Relaxed crystal structures

Hf3FeSi3 (C2/m), relaxed in r2SCAN:
{"group": "C2/m", "cell": {"a": 9.793, "b": 3.828, "c": 12.762, "beta": 110.49}, "sites": [["Hf", "4i", 0.0248, 0, 0.3791], ["Hf", "4i", 0.1055, 0, 0.9193], ["Hf", "4i", 0.2464, 0, 0.2256], ["Fe", "4i", 0.2616, 0, 0.59], ["Si", "4i", 0.3659, 0, 0.4514], ["Si", "4i", 0.3843, 0, 0.9254], ["Si", "4i", 0.4605, 0, 0.7631]]}
